Relaxed crystal structures

(NH4)2TeBr6 (Fm-3m), relaxed in HSE06+D3:
{"group": "Fm-3m", "cell": {"a": 10.575}, "sites": [["N", "8c", 0.25, 0.25, 0.25], ["H", "32f", 0.3059, 0.3059, 0.3059], ["Te", "4a", 0, 0, 0], ["Br", "24e", 0.2538, 0, 0]]}

(NH4)8Ge(TeBr6)3Br6 (Pm-3m), relaxed in HSE06+D3:
{"group": "Pm-3m", "cell": {"a": 10.496}, "sites": [["N", "8g", 0.2485, 0.2485, 0.2485], ["H", "8g", 0.3048, 0.3048, 0.3048], ["H", "24m", 0.1921, 0.1921, 0.3047], ["Ge", "1a", 0, 0, 0], ["Te", "3c", 0, 0.5, 0.5], ["Br", "6e", 0.2359, 0, 0], ["Br", "6f", 0.2549, 0.5, 0.5], ["Br", "12h", 0.2441, 0.5, 0]]}

(NH4)8Ti(TeBr6)3Br6 (Pm-3m), relaxed in HSE06+D3:
{"group": "Pm-3m", "cell": {"a": 10.504}, "sites": [["N", "8g", 0.2489, 0.2489, 0.2489], ["H", "8g", 0.3051, 0.3051, 0.3051], ["H", "24m", 0.1926, 0.1926, 0.3051], ["Ti", "1a", 0, 0, 0], ["Te", "3c", 0, 0.5, 0.5], ["Br", "6e", 0.2376, 0, 0], ["Br", "6f", 0.2549, 0.5, 0.5], ["Br", "12h", 0.2444, 0.5, 0]]}

(NH4)7SbH4(TeBr6)4 (P-43m), relaxed in HSE06+D3:
{"group": "P-43m", "cell": {"a": 10.691}, "sites": [["N", "1a", 0, 0, 0], ["N", "3c", 0, 0.5, 0.5], ["N", "3d", 0.5, 0, 0], ["H", "4e", 0.0553, 0.0553, 0.0553], ["H", "4e", 0.4104, 0.4104, 0.4104], ["H", "12i", 0.0555, 0.0555, 0.4451], ["H", "12i", 0.4447, 0.4447, 0.0553], ["Sb", "1b", 0.5, 0.5, 0.5], ["Te", "4e", 0.7552, 0.7552, 0.7552], ["Br", "12i", 0.2386, 0.2386, 0.501], ["Br", "12i", 0.2451, 0.2451, 0.0041]]}

(NH4)8(TeBr6)3(TeIBr5) (P4mm), relaxed in HSE06+D3:
{"group": "P4mm", "cell": {"a": 10.569, "c": 10.73}, "sites": [["N", "4d", 0.2493, 0.2493, 0], ["N", "4d", 0.2549, 0.2549, 0.4992], ["H", "4d", 0.1884, 0.1884, 0.5224], ["H", "4d", 0.2101, 0.2101, 0.9217], ["H", "4d", 0.2931, 0.2931, 0.5784], ["H", "4d", 0.3154, 0.3154, 0.975], ["H", "8g", 0.1795, 0.2912, 0.0519], ["H", "8g", 0.2135, 0.3252, 0.4476], ["Te", "1a", 0, 0, 0.2342], ["Te", "1b", 0.5, 0.5, 0.2585], ["Te", "2c", 0.5, 0, 0.7512], ["I", "1a", 0, 0, 0.5072], ["Br", "1a", 0, 0, 0.9888], ["Br", "1b", 0.5, 0.5, 0.0022], ["Br", "1b", 0.5, 0.5, 0.5041], ["Br", "2c", 0.5, 0, 0.0011], ["Br", "2c", 0.5, 0, 0.4994], ["Br", "4e", 0.247, 0, 0.7555], ["Br", "4e", 0.2542, 0, 0.2355], ["Br", "4f", 0.2459, 0.5, 0.2594], ["Br", "4f", 0.2541, 0.5, 0.7494]]}

(NH4)8Si(TeBr6)3Br6 (Pm-3m), relaxed in HSE06+D3:
{"group": "Pm-3m", "cell": {"a": 10.473}, "sites": [["N", "8g", 0.2481, 0.2481, 0.2481], ["H", "8g", 0.3046, 0.3046, 0.3046], ["H", "24m", 0.1916, 0.1916, 0.3044], ["Si", "1a", 0, 0, 0], ["Te", "3c", 0, 0.5, 0.5], ["Br", "6e", 0.229, 0, 0], ["Br", "6f", 0.2553, 0.5, 0.5], ["Br", "12h", 0.2435, 0.5, 0]]}

(NH4)8Sn(TeBr6)3Br6 (Pm-3m), relaxed in HSE06+D3:
{"group": "Pm-3m", "cell": {"a": 10.547}, "sites": [["N", "8g", 0.2495, 0.2495, 0.2495], ["H", "8g", 0.3055, 0.3055, 0.3055], ["H", "24m", 0.1934, 0.1934, 0.3055], ["Sn", "1a", 0, 0, 0], ["Te", "3c", 0, 0.5, 0.5], ["Br", "6e", 0.2466, 0, 0], ["Br", "6f", 0.2542, 0.5, 0.5], ["Br", "12h", 0.2455, 0.5, 0]]}

(NH4)8(TeBr5Cl)(TeBr6)3 (P4mm), relaxed in HSE06+D3:
{"group": "P4mm", "cell": {"a": 10.548, "c": 10.594}, "sites": [["N", "4d", 0.2498, 0.2498, 0], ["N", "4d", 0.2512, 0.2512, 0.4995], ["H", "4d", 0.1841, 0.1841, 0.9716], ["H", "4d", 0.2117, 0.2117, 0.5785], ["H", "4d", 0.2908, 0.2908, 0.9225], ["H", "4d", 0.3174, 0.3174, 0.5252], ["H", "8g", 0.1815, 0.2935, 0.4469], ["H", "8g", 0.2064, 0.3184, 0.0531], ["Te", "1a", 0, 0, 0.2583], ["Te", "1b", 0.5, 0.5, 0.2382], ["Te", "2c", 0.5, 0, 0.7514], ["Br", "1a", 0, 0, 0.5059], ["Br", "1a", 0, 0, 0.9986], ["Br", "1b", 0.5, 0.5, 0.4993], ["Br", "2c", 0.5, 0, 0.004], ["Br", "2c", 0.5, 0, 0.4973], ["Br", "4e", 0.2458, 0, 0.749], ["Br", "4e", 0.2544, 0, 0.2582], ["Br", "4f", 0.2459, 0.5, 0.2389], ["Br", "4f", 0.2547, 0.5, 0.7552], ["Cl", "1b", 0.5, 0.5, 0.0054]]}

(NH4)8Zr(TeBr6)3Br6 (Pm-3m), relaxed in HSE06+D3:
{"group": "Pm-3m", "cell": {"a": 10.561}, "sites": [["N", "8g", 0.2501, 0.2501, 0.2501], ["H", "8g", 0.3061, 0.3061, 0.3061], ["H", "24m", 0.1942, 0.1942, 0.3061], ["Zr", "1a", 0, 0, 0], ["Te", "3c", 0, 0.5, 0.5], ["Br", "6e", 0.2473, 0, 0], ["Br", "6f", 0.2541, 0.5, 0.5], ["Br", "12h", 0.2458, 0.5, 0]]}

(NH4)8(TeBr5F)(TeBr6)3 (P4mm), relaxed in HSE06+D3:
{"group": "P4mm", "cell": {"a": 10.55, "c": 10.581}, "sites": [["N", "4d", 0.2454, 0.2454, 0], ["N", "4d", 0.2556, 0.2556, 0.4995], ["H", "4d", 0.1791, 0.1791, 0.025], ["H", "4d", 0.219, 0.219, 0.4177], ["H", "4d", 0.2844, 0.2844, 0.0797], ["H", "4d", 0.3228, 0.3228, 0.4787], ["H", "8g", 0.1839, 0.2959, 0.551], ["H", "8g", 0.2035, 0.3154, 0.9475], ["Te", "1a", 0, 0, 0.7377], ["Te", "1b", 0.5, 0.5, 0.7667], ["Te", "2c", 0.5, 0, 0.2457], ["Br", "1a", 0, 0, 0.0002], ["Br", "1a", 0, 0, 0.4919], ["Br", "1b", 0.5, 0.5, 0.496], ["Br", "2c", 0.5, 0, 0.5016], ["Br", "2c", 0.5, 0, 0.9944], ["Br", "4e", 0.246, 0, 0.2501], ["Br", "4e", 0.2543, 0, 0.7383], ["Br", "4f", 0.2469, 0.5, 0.7717], ["Br", "4f", 0.255, 0.5, 0.2374], ["F", "1b", 0.5, 0.5, 0.9503]]}
